Relaxed structures: P-43m Cu3VSe4(110) on F-43m ZnS(110)

1 cell of Cu3VSe4(110) on 2 of ZnS(110), with [001] along [001]; the film is strained by −3.2% and −3.2% in the plane and +2.6% along its normal. The learned potential PET-MAD placed the film on the substrate, for up to three pairs of terminations. DFT then relaxed up to 6 Å on each side of the interface, with the rest of the substrate held and the rest of the film rigid, and the same atoms of each slab alone.

The interface (18 Cu, 20 S, 24 Se, 6 V and 20 Zn atoms), relaxed in r2SCAN+rVV10:
88
Lattice="0 5.3705 0 -7.595 0 0 0 0 57.6" pbc="T T F"
S -3.799 4.121 7.164
S -0.002 4.121 7.164
Zn -5.699 3.067 7.729
Zn -1.902 3.067 7.729
Zn -7.593 5.366 9.104
Zn -3.796 5.366 9.104
S -5.695 1.343 9.206
S -1.898 1.343 9.206
Zn -5.695 2.696 11.112
Zn -1.898 2.696 11.112
S -7.594 4.047 11.063
S -3.796 4.047 11.063
Zn -3.798 0 12.983
Zn 0 0 12.983
S -5.696 1.343 12.983
S -1.899 1.343 12.983
Zn -5.696 2.685 14.881
Zn -1.899 2.685 14.881
S -3.798 4.028 14.881
S 0 4.028 14.881
Zn -3.798 0 16.78
Zn 0 0 16.78
S -5.696 1.343 16.78
S -1.899 1.343 16.78
Zn -5.696 2.685 18.679
Zn -1.899 2.685 18.679
S -3.798 4.028 18.679
S 0 4.028 18.679
Zn -7.586 0.008 20.558
Zn -3.801 0.012 20.568
S -5.694 1.358 20.589
S -1.895 1.351 20.582
Zn -1.925 2.717 22.486
S -7.578 4.006 22.453
S -3.805 4.05 22.474
Zn -5.659 2.649 22.553
Zn -7.489 0.313 23.967
Zn -3.856 0.14 24.27
S -1.87 1.356 24.362
S -5.685 1.469 24.52
Cu -2.272 2.434 26.224
Se -3.918 4.078 26.36
Cu -3.762 0.15 28.272
Se -1.811 1.498 28.313
Se -5.66 1.552 28.314
V -3.77 2.841 28.343
Cu -5.623 2.769 30.338
Cu -1.85 2.79 30.332
Se -3.74 4.201 30.252
Se -7.531 4.167 30.401
Cu -7.541 0.141 32.335
Se -5.609 1.494 32.335
Se -1.876 1.49 32.334
V -7.536 2.833 32.336
Cu -5.634 2.764 34.347
Cu -1.835 2.763 34.346
Se -7.532 4.16 34.277
Se -3.733 4.158 34.418
Cu -3.744 0.141 36.36
Se -5.673 1.49 36.359
Se -1.811 1.494 36.36
V -3.739 2.833 36.36
Se -3.735 4.16 38.302
Cu -5.632 2.763 38.371
Cu -1.836 2.764 38.372
Se -7.531 4.158 38.443
Cu -7.541 0.141 40.385
Se -5.609 1.494 40.384
Se -1.876 1.49 40.384
V -7.536 2.833 40.385
Se -7.532 4.16 42.327
Cu -5.634 2.764 42.396
Cu -1.835 2.763 42.396
Se -3.733 4.158 42.467
Cu -3.744 0.141 44.409
Se -5.673 1.49 44.408
Se -1.811 1.494 44.409
V -3.739 2.833 44.41
Se -3.738 4.157 46.343
Cu -1.852 2.721 46.445
Cu -5.655 2.779 46.41
Se -7.568 4.164 46.536
Se -5.553 1.45 48.38
V -7.568 2.801 48.444
Cu -7.54 0.122 48.516
Se -1.861 1.528 48.499
Cu -5.532 3.153 49.919
Se -7.551 4.087 50.422

The strained slab of P-43m Cu3VSe4(110) alone (18 Cu, 24 Se and 6 V atoms), relaxed in r2SCAN+rVV10:
48
Lattice="0 5.3705 0 -7.595 0 0 0 0 38.4" pbc="T T F"
Se -3.725 4.111 7.162
Cu -1.774 3.016 7.566
Cu -3.732 0.138 9.072
Se -5.638 1.55 9.064
V -3.742 2.828 9.143
Se -1.744 1.457 9.232
Cu -5.635 2.736 11.121
Se -3.765 4.195 11.058
Cu -1.863 2.811 11.183
Se -7.524 4.167 11.229
Cu -7.531 0.145 13.162
Se -5.598 1.498 13.161
Se -1.865 1.494 13.161
V -7.526 2.838 13.162
Se -7.521 4.165 15.104
Cu -5.623 2.769 15.173
Cu -1.824 2.767 15.173
Se -3.723 4.162 15.244
Cu -3.733 0.145 17.186
Se -5.662 1.494 17.185
Se -1.8 1.498 17.186
V -3.728 2.838 17.187
Se -3.724 4.165 19.129
Cu -5.621 2.767 19.198
Cu -1.825 2.769 19.198
Se -7.52 4.162 19.269
Cu -7.531 0.145 21.211
Se -5.598 1.498 21.211
Se -1.865 1.494 21.21
V -7.526 2.838 21.212
Cu -5.623 2.769 23.223
Cu -1.824 2.767 23.222
Se -7.521 4.165 23.153
Se -3.723 4.162 23.294
Cu -3.733 0.145 25.236
Se -5.662 1.494 25.235
Se -1.8 1.498 25.235
V -3.728 2.838 25.236
Cu -5.645 2.784 27.236
Se -3.727 4.162 27.17
Cu -1.841 2.725 27.271
Se -7.557 4.169 27.363
Se -5.542 1.454 29.207
Cu -7.529 0.126 29.342
Se -1.85 1.532 29.326
V -7.557 2.806 29.27
Cu -5.521 3.158 30.745
Se -7.54 4.092 31.249
